Relaxed structures from a DFT study of these cases:
- the sublimation Al2(NHtBu)2Cl4(s) → Al2(NHtBu)2Cl4(g); molecular crystal, 2 formula units per primitive cell, hypothetical packing copied from the Ga analogue
- the sublimation 1/2 Al2(NHtBu)2Cl4(s) → AlC4Cl2H10N(g); molecular crystal, 2 formula units per primitive cell, hypothetical packing copied from the Ga analogue
- gaseous Al2(NHtBu)2Cl4 in the saturated vapor over solid Al2(NHtBu)2Cl4; molecular crystal, 2 formula units per primitive cell, hypothetical packing copied from the Ga analogue
- gaseous AlC4Cl2H10N in the saturated vapor over solid Al2(NHtBu)2Cl4; molecular crystal, 2 formula units per primitive cell, hypothetical packing copied from the Ga analogue
- gaseous AlC4Cl2H10N, the monomer of Al2(NHtBu)2Cl4; 2 formula units per primitive cell, hypothetical packing copied from the Ga analogue

They can include metastable forms, forms that only their symmetry keeps from distorting, and reference structures, such as a clean host or a free molecule. Many lattices were held, and may come from another functional.

The crystal (AlC4Cl2H10N), relaxed in rev-vdW-DF2 with the lattice free:
{"group": "P2_1/c", "cell": {"a": 6.393, "b": 11.748, "c": 11.715, "beta": 115.93}, "sites": [["Al", "4e", 0.4167, 0.6089, 0.0069], ["C", "4e", 0.0025, 0.5779, 0.705], ["C", "4e", 0.1129, 0.1243, 0.1884], ["C", "4e", 0.2042, 0.0068, 0.2444], ["C", "4e", 0.3854, 0.5354, 0.7019], ["Cl", "4e", 0.1616, 0.645, 0.0743], ["Cl", "4e", 0.4774, 0.2393, 0.052], ["H", "4e", 0.0249, 0.6525, 0.2855], ["H", "4e", 0.0378, 0.1222, 0.0841], ["H", "4e", 0.0663, 0.6641, 0.7398], ["H", "4e", 0.0926, 0.0828, 0.8991], ["H", "4e", 0.122, 0.052, 0.7581], ["H", "4e", 0.183, 0.0533, 0.4069], ["H", "4e", 0.2533, 0.1883, 0.2215], ["H", "4e", 0.3017, 0.55, 0.5986], ["H", "4e", 0.4631, 0.6167, 0.7477], ["H", "4e", 0.4757, 0.5278, 0.2775], ["N", "4e", 0.3139, 0.0177, 0.3884]]}

A free molecule (2 Al, 8 C, 4 Cl, 20 H and 2 N atoms), relaxed in rev-vdW-DF2:
36
pbc="F F F"
H 0.207 1.574 3.573
H -0.353 2.776 2.376
H 1.117 3.086 3.33
H 2.429 2.196 -0.104
H 2.413 3.443 1.165
H 0.941 3.131 0.215
H 3.264 0.504 1.602
H 2.355 0.225 3.114
H 3.248 1.748 2.874
H -0.207 -1.574 -3.573
H 0.353 -2.776 -2.376
H -1.117 -3.086 -3.33
H -2.429 -2.196 0.104
H -2.413 -3.443 -1.165
H -0.941 -3.131 -0.215
H -3.264 -0.504 -1.602
H -2.355 -0.225 -3.114
H -3.248 -1.748 -2.874
H 0.34 -0.103 1.889
H -0.34 0.103 -1.889
Cl 2.664 -0.068 -1.605
Cl 1.571 -2.593 0.699
Cl -2.664 0.068 1.605
Cl -1.571 2.593 -0.699
C 0.54 2.303 2.817
C 1.815 2.656 0.682
C 2.636 0.986 2.368
C -0.54 -2.303 -2.817
C -1.815 -2.656 -0.682
C -2.636 -0.986 -2.368
C 1.397 1.631 1.738
C -1.397 -1.631 -1.738
N 0.568 0.53 1.101
N -0.568 -0.53 -1.101
Al 1.172 -0.736 -0.251
Al -1.172 0.736 0.251

A free molecule (1 Al, 4 C, 2 Cl, 10 H and 1 N atoms), relaxed in rev-vdW-DF2:
18
pbc="F F F"
H 0.648 -0.481 1.719
H -0.94 -2.089 0.716
H 0.056 -2.124 -0.762
H -1.673 -1.679 -0.855
H 0.16 1.608 -1.263
H -1.01 0.497 -2.016
H 0.708 0.042 -1.922
H -1.277 1.675 0.83
H -1.728 0.163 1.662
H -2.46 0.559 0.087
Cl 3.292 1.534 -1.009
Cl 3.706 0.308 2.337
N 0.827 -0.045 0.809
Al 2.471 0.574 0.661
C -0.758 -1.59 -0.249
C -0.11 0.548 -1.386
C -1.532 0.615 0.677
C -0.381 -0.115 -0.035
